Relaxed point defects in Cu4Si (I4/m)

Each is one defect in a periodic cell, named by the atoms that it adds and removes. Nearby atoms may have rearranged, and its site needn't be the most stable one. Unless it was free, the lattice is the bulk crystal's, which may come from another functional.

One interstitial H atom (Cu32HSi8), relaxed in r2SCAN with the lattice free:
41
Lattice="-5.6396 5.6396 0 5.6396 5.6396 0 0 -16.9187 -7.334" pbc="T T T"
Cu 2.185 -12.462 -7.288
Si -5.6 -11.288 -7.323
Si -0.032 -11.272 -7.323
Cu 3.462 -10.098 -7.288
Cu 1.696 -10.671 -5.499
Cu -0.605 -9.58 -5.504
Si -2.813 -8.463 -5.497
Si 2.82 -8.458 -5.497
Cu -5.043 -7.337 -5.494
Cu 0.612 -7.341 -5.504
Cu 3.938 -6.25 -5.501
Cu -1.689 -6.249 -5.499
Cu 1.709 -5.031 -5.501
Cu -0.589 -3.944 -5.494
Si 0.001 -5.644 -3.679
Cu -2.206 -4.526 -3.675
Cu 3.432 -4.514 -3.677
Cu -4.517 -3.429 -3.672
Cu 1.127 -3.414 -3.682
Cu -1.12 -2.228 -3.682
Cu 4.524 -2.212 -3.672
Cu -3.425 -1.128 -3.677
Cu 2.214 -1.116 -3.675
Si 0.006 0.002 -3.679
Cu -1.634 -0.639 -1.888
Cu -3.998 0.637 -1.888
Si 2.815 2.783 -1.853
Si -2.808 2.854 -1.853
Cu 0.621 -1.705 -1.834
Cu 1.699 0.597 -1.843
Cu -0.598 1.701 -1.842
Cu 5.026 1.703 -1.834
Cu 0.606 3.937 -1.842
Cu -1.692 5.04 -1.843
H 2.823 5.639 -0.921
Cu 1.12 2.201 -0.008
Cu -1.112 3.436 -0.008
Cu -3.414 4.514 0.001
Cu -2.218 6.763 0.001
Cu 1.122 7.856 0
Cu -1.114 9.06 0

One interstitial C atom (CCu60Si15), relaxed in r2SCAN with the lattice free:
76
Lattice="-2.8714 -8.4145 5.535 8.4865 -2.7622 5.535 2.8714 8.4145 5.535" pbc="T T T"
Si 0.081 -0.023 0.071
Cu 0.605 -1.702 1.862
Cu 1.706 0.606 1.86
Cu 1.09 -3.424 3.697
Cu 4.336 -2.333 3.697
Cu 2.184 -1.105 3.697
Cu 3.373 1.153 3.697
Cu 1.113 2.225 3.697
Cu 2.232 4.512 3.697
Cu 0.605 -1.702 5.532
Cu 3.946 -0.608 5.531
Cu 1.706 0.606 5.534
Si 2.817 2.825 5.539
Cu 3.947 5.026 5.523
Cu -1.73 -6.204 5.564
Cu 1.643 -4.999 5.556
Cu 5.01 -3.951 5.575
Cu -0.647 -3.909 5.552
Si 2.786 -2.826 5.559
Cu 6.329 -1.72 5.626
Cu 5.033 1.717 5.569
Si 0.081 -0.023 7.323
Cu 2.162 -6.697 7.36
Si -0.055 -5.589 7.39
Si 5.65 -5.55 7.406
Cu 3.393 -4.456 7.399
Cu 1.075 -3.388 7.405
Cu 6.793 -3.37 7.413
Cu 4.536 -2.184 7.386
Cu 2.238 -1.14 7.383
Cu 7.89 -1.045 7.404
Si 5.653 0.008 7.362
Cu 3.436 1.115 7.386
Cu 1.141 2.21 7.365
Cu 6.756 2.209 7.384
Cu 4.515 3.416 7.373
Cu 2.225 4.506 7.377
Si 5.658 5.588 7.37
C 3.147 -9.78 9.232
Si 2.709 -8.03 9.232
Cu 6.261 -7.274 9.232
Cu 4.003 -6.116 9.232
Cu 1.667 -4.989 9.232
Cu 7.351 -4.962 9.232
Cu 5.04 -3.865 9.232
Si 2.802 -2.79 9.232
Si 8.487 -2.75 9.232
Cu 0.57 -1.622 9.232
Cu 6.268 -1.636 9.232
Cu 3.954 -0.608 9.232
Cu 1.747 0.614 9.232
Cu 7.363 0.661 9.232
Cu 5.036 1.667 9.232
Si 2.845 2.81 9.232
Si 8.504 2.853 9.232
Cu 6.245 3.851 9.232
Cu 4.516 -7.747 11.075
Si 5.65 -5.55 11.058
Cu 3.393 -4.456 11.065
Cu 6.793 -3.37 11.051
Cu 4.536 -2.184 11.078
Cu 2.238 -1.14 11.081
Cu 7.89 -1.045 11.06
Si 5.653 0.008 11.102
Cu 3.436 1.115 11.078
Cu 9.097 1.207 11.073
Cu 6.756 2.209 11.08
Cu 10.211 3.496 11.066
Cu 6.329 -1.72 12.838
Cu 6.225 -7.208 12.926
Cu 7.34 -4.919 12.933
Cu 5.01 -3.951 12.889
Cu 3.946 -0.608 12.932
Cu 7.388 0.667 12.924
Cu 6.686 -3.339 14.767
Cu 7.994 -1.135 14.767

One interstitial F atom (Cu60FSi15), relaxed in r2SCAN with the lattice free:
76
Lattice="2.8094 8.455 -5.5784 -8.4507 2.8188 5.5676 2.8104 8.4449 5.5635" pbc="T T T"
Cu 1.129 7.784 -3.607
Cu 2.241 10.208 -3.639
Cu 0.617 3.948 -1.853
Si 2.807 8.473 -1.865
Cu 0.596 9.59 -1.866
Cu -1.714 10.633 -1.886
Cu 1.681 11.925 -1.87
Cu 1.746 6.23 -1.819
Cu -0.597 7.335 -1.832
Cu -1.108 3.428 -0.002
Si 0.021 5.65 -0.016
Cu -2.221 6.758 -0.014
Cu 1.164 7.866 -0.007
Cu -1.097 9.055 -0.005
Cu -3.384 10.11 -0.023
Cu 2.168 10.208 -0.021
Si -5.489 11.225 -0.042
Si -0.041 11.267 -0.028
Cu -2.25 12.39 -0.031
Cu 3.441 12.416 -0.016
Cu 1.102 13.444 0.012
Cu 4.501 14.736 -0.003
Si -2.862 8.425 1.745
Si -2.82 2.815 1.845
Cu -1.727 4.998 1.814
Cu -3.948 6.234 1.84
Cu 1.754 6.25 1.836
Cu -0.575 7.251 1.789
Cu -5.017 9.578 1.836
Cu 0.591 9.584 1.848
Cu -1.709 10.671 1.844
Cu -3.949 11.881 1.841
Cu 1.741 11.909 1.828
Cu -0.677 13.051 1.773
Si -2.884 14.103 1.821
Si 2.829 14.09 1.849
Cu 0.599 3.993 1.851
Si 2.784 8.483 1.866
Cu 0.624 15.198 1.854
Si 0.033 11.499 3.406
Cu -1.392 8.763 3.506
Cu -3.457 4.457 3.706
Si 0.028 5.638 3.716
Si -5.64 5.655 3.706
Cu -2.214 6.565 3.706
Cu -4.455 7.841 3.687
Cu 1.104 7.827 3.672
Cu -3.465 10.18 3.7
Cu 2.242 10.153 3.673
Cu -2.249 12.415 3.68
Cu -4.521 13.521 3.7
Cu 1.143 13.511 3.72
Cu -1.135 14.69 3.703
Cu -3.431 15.798 3.691
Si 0.001 16.868 3.689
F -0.412 10.275 4.553
Cu -3.955 6.238 5.533
Cu -4.058 11.92 5.549
Cu -0.639 12.951 5.545
Si -2.824 14.067 5.544
Cu -1.738 16.271 5.547
Cu -7.358 5.033 5.57
Cu -6.238 7.327 5.56
Cu -0.619 7.294 5.554
Si -2.812 8.393 5.584
Cu -4.986 9.554 5.572
Cu 0.912 9.326 5.747
Cu -2.025 10.701 5.759
Cu -4.499 7.802 7.418
Cu -1.102 9.042 7.406
Cu -2.242 12.42 7.443
Cu -4.503 13.502 7.403
Cu -3.428 15.802 7.427
Cu -3.508 10.12 7.508
Cu -5.03 9.545 9.305
Cu -3.927 11.882 9.271

One interstitial N atom (Cu60NSi15), relaxed in r2SCAN with the lattice free:
76
Lattice="-2.8016 -8.4766 5.5229 8.4457 -2.8391 5.5229 -8.4457 2.8392 5.5228" pbc="T T T"
Cu 0.659 -1.708 1.841
Cu -1.779 -0.666 1.874
Cu -2.192 -4.494 3.675
Cu 1.162 -3.42 3.675
Cu -1.079 -2.201 3.675
Cu 4.44 -2.23 3.662
Cu -3.405 -1.146 3.685
Cu 2.196 -1.091 3.69
Cu -1.654 -6.154 5.517
Cu -3.927 -5.039 5.517
Cu 1.721 -5.038 5.517
Cu 4.907 -3.968 5.517
Cu -0.569 -3.914 5.517
N 7.256 -3.18 5.517
Si -2.789 -2.835 5.517
Si 2.786 -2.808 5.517
Cu -5.007 -1.703 5.517
Cu 0.608 -1.677 5.517
Cu -1.683 -0.61 5.517
Cu -3.896 0.595 5.517
Cu -6.146 1.621 5.517
Cu -4.516 -3.451 7.342
Cu -6.746 -2.201 7.35
Cu -3.405 -1.146 7.349
Cu 2.196 -1.091 7.344
Si -5.6 -0.02 7.343
Cu -1.086 -7.829 7.405
Cu 2.213 -6.776 7.353
Cu -3.405 -6.733 7.366
Si -5.648 -5.652 7.357
Si 5.595 -5.739 7.395
Si 0.028 -5.621 7.363
Cu 3.429 -4.56 7.387
Cu -2.192 -4.494 7.359
Cu 1.162 -3.42 7.359
Cu -1.079 -2.201 7.359
Cu 4.44 -2.23 7.372
Si -2.815 -8.457 9.161
Si 2.798 -8.491 9.2
Cu -5.014 -7.367 9.177
Cu 0.619 -7.338 9.2
Cu 3.929 -6.291 9.215
Cu -7.302 -6.248 9.201
Cu -1.684 -6.235 9.217
Cu -3.96 -5.062 9.199
Cu 1.699 -5.04 9.207
Cu -6.232 -3.937 9.204
Cu -0.591 -3.939 9.188
Si -2.851 -2.899 9.162
Si 2.846 -2.86 9.214
Si -8.417 -2.782 9.194
Cu -5.016 -1.72 9.17
Cu 0.659 -1.707 9.193
Cu -1.779 -0.666 9.16
Cu 3.299 -10.082 11.04
Cu 1.085 -9.064 11.04
Cu -1.139 -7.851 11.04
Cu -3.436 -6.778 11.04
Cu 2.21 -6.771 11.04
Si -5.643 -5.665 11.04
Si 0.014 -5.655 11.04
Si -10.794 -5.508 11.04
Cu -2.208 -4.556 11.04
Cu -7.833 -4.506 11.04
Cu -4.501 -3.454 11.04
Cu 1.106 -3.438 11.04
Cu -1.211 -2.326 11.04
Si -2.815 -8.457 12.919
Cu -5.014 -7.367 12.902
Cu 0.619 -7.338 12.88
Cu -7.302 -6.248 12.878
Cu -1.684 -6.235 12.863
Cu -3.96 -5.062 12.881
Cu -0.591 -3.939 12.891
Cu -1.086 -7.829 14.675
Cu -3.405 -6.733 14.714

One interstitial O atom (Cu60OSi15), relaxed in r2SCAN with the lattice free:
76
Lattice="-2.8193 -8.4667 5.5282 8.4661 -2.825 5.5282 2.8193 8.4668 5.5281" pbc="T T T"
Cu 0.613 -1.715 1.825
Cu 1.666 0.604 1.844
Cu 1.106 -3.473 3.621
Cu 4.61 -2.147 3.593
Cu 2.153 -1.11 3.674
Cu 3.422 1.115 3.67
Cu 1.13 2.217 3.7
Cu 2.215 4.514 3.693
Cu -1.716 -6.248 5.529
Cu 1.68 -5.141 5.529
Cu 5.198 -4.112 5.529
Cu -0.583 -3.933 5.529
Si 2.291 -2.943 5.529
O 3.903 -2.546 5.529
Cu 6.396 -1.661 5.529
Cu 0.505 -1.559 5.529
Cu 4.046 -0.462 5.529
Cu 1.736 0.611 5.529
Cu 5.052 1.749 5.529
Si 2.808 2.824 5.529
Cu 3.978 5.02 5.529
Cu 4.52 3.403 7.345
Cu 2.21 -6.809 7.377
Si -0.014 -5.674 7.378
Si 5.665 -5.64 7.386
Cu 3.424 -4.584 7.398
Cu 1.106 -3.473 7.437
Cu 6.809 -3.412 7.371
Cu 2.153 -1.11 7.384
Cu 7.866 -1.085 7.407
Si 5.677 0.051 7.378
Cu 3.422 1.115 7.387
Cu 1.13 2.217 7.358
Cu 6.793 2.22 7.361
Cu 2.215 4.514 7.365
Si 5.653 5.63 7.416
Cu 4.61 -2.147 7.464
Si 2.857 -8.415 9.207
Cu 6.274 -7.332 9.218
Cu 3.973 -6.247 9.225
Cu 1.7 -5.064 9.241
Cu 7.347 -5.024 9.209
Cu 5.042 -3.936 9.196
Si 2.833 -2.837 9.17
Si 8.428 -2.781 9.208
Cu 0.613 -1.715 9.233
Cu 6.249 -1.66 9.24
Cu 3.899 -0.61 9.225
Cu 1.666 0.604 9.214
Cu 7.358 0.63 9.223
Cu 5.029 1.658 9.209
Si 2.806 2.793 9.208
Si 8.485 2.827 9.2
Cu 6.244 3.883 9.188
Cu 4.548 -7.82 11.057
Si 5.678 -5.618 11.057
Cu 3.462 -4.507 11.057
Cu 6.718 -3.404 11.057
Cu 4.507 -2.207 11.057
Cu 2.213 -1.146 11.057
Cu 7.867 -1.11 11.057
Si 0.038 -0.007 11.057
Si 5.622 0.008 11.057
Cu 3.394 1.102 11.057
Cu 9.077 1.135 11.057
Cu 6.753 2.202 11.057
Cu 10.236 3.413 11.057
Cu 6.274 -7.332 12.895
Cu 7.347 -5.024 12.905
Cu 5.042 -3.936 12.918
Si 8.428 -2.781 12.906
Cu 6.249 -1.66 12.874
Cu 3.899 -0.61 12.889
Cu 7.358 0.63 12.891
Cu 6.809 -3.412 14.743
Cu 7.866 -1.085 14.707

One interstitial He atom (Cu60HeSi15), relaxed in r2SCAN with the lattice free:
76
Lattice="-2.8111 -8.4333 5.5743 8.4333 -2.8111 5.5743 2.8111 8.4333 5.5743" pbc="T T T"
Si 0.048 0.048 0.097
Cu 1.69 0.631 1.846
Cu 0.629 -1.716 1.865
Cu 1.161 -3.407 3.738
Cu 2.07 -1.012 3.725
Cu 3.418 1.104 3.711
Cu 1.151 2.219 3.682
Cu 2.204 4.518 3.711
Cu 4.166 -2.125 3.929
Cu 5.044 -3.933 5.543
Cu 6.2 -1.689 5.543
Cu -1.699 -6.198 5.574
Cu 1.699 -5.046 5.574
Cu -0.576 -3.923 5.575
Cu 0.601 -1.678 5.602
Cu 1.687 0.637 5.597
Cu 4.985 1.687 5.552
Si 2.811 2.811 5.574
Cu 3.935 4.985 5.597
Si 2.763 -2.859 5.671
Cu 3.891 -0.551 5.675
Cu 2.215 -6.783 7.411
Si 0 -5.622 7.43
Si 5.668 -5.57 7.438
Cu 3.44 -4.547 7.43
Cu 1.122 -3.442 7.42
Cu 6.758 -3.383 7.433
Cu 4.486 -2.24 7.433
Cu 2.183 -1.095 7.44
Cu 7.805 -1.075 7.43
Si 5.577 -0.053 7.438
Cu 6.635 2.07 7.424
Cu 1.104 2.204 7.437
Cu 4.518 3.418 7.437
Si 5.653 5.605 7.43
Cu 3.403 1.151 7.466
Cu 2.219 4.471 7.466
Si 2.794 -8.464 9.293
Cu 6.253 -7.312 9.303
Cu 3.906 -6.251 9.283
Cu 1.66 -5.03 9.257
Cu 7.358 -4.993 9.293
Cu 5.051 -3.947 9.29
Si 2.864 -2.857 9.285
Si 8.381 -2.766 9.285
Cu 0.741 -1.799 9.299
Cu 6.194 -1.675 9.29
Cu 3.886 -0.629 9.293
Cu 1.65 0.596 9.312
Cu 7.338 0.629 9.283
Cu 4.991 1.69 9.303
Si 2.811 2.811 9.293
Si 8.451 2.842 9.293
Cu 6.257 3.908 9.251
Cu 3.362 -4.543 11.048
Cu 7.882 -1.08 11.048
Cu 4.489 -7.832 11.121
Si 5.67 -5.671 11.052
Si 5.574 0.048 11.052
Cu 3.387 1.112 11.149
Cu 9.07 1.124 11.126
Cu 6.755 2.21 11.121
Cu 6.744 -3.389 11.18
Cu 4.5 -2.233 11.18
Cu 2.21 -1.133 11.177
Cu 10.165 3.362 11.25
Cu 4.936 -4.267 12.794
Cu 6.309 -1.355 12.794
Cu 6.219 -7.272 12.985
Cu 7.337 -4.988 13.047
Si 8.403 -2.794 13.004
Cu 3.908 -0.634 13.047
Cu 7.421 0.741 12.998
He 5.622 -2.811 13.936
Cu 7.799 -1.096 14.825
Cu 7.078 -3.498 15.078
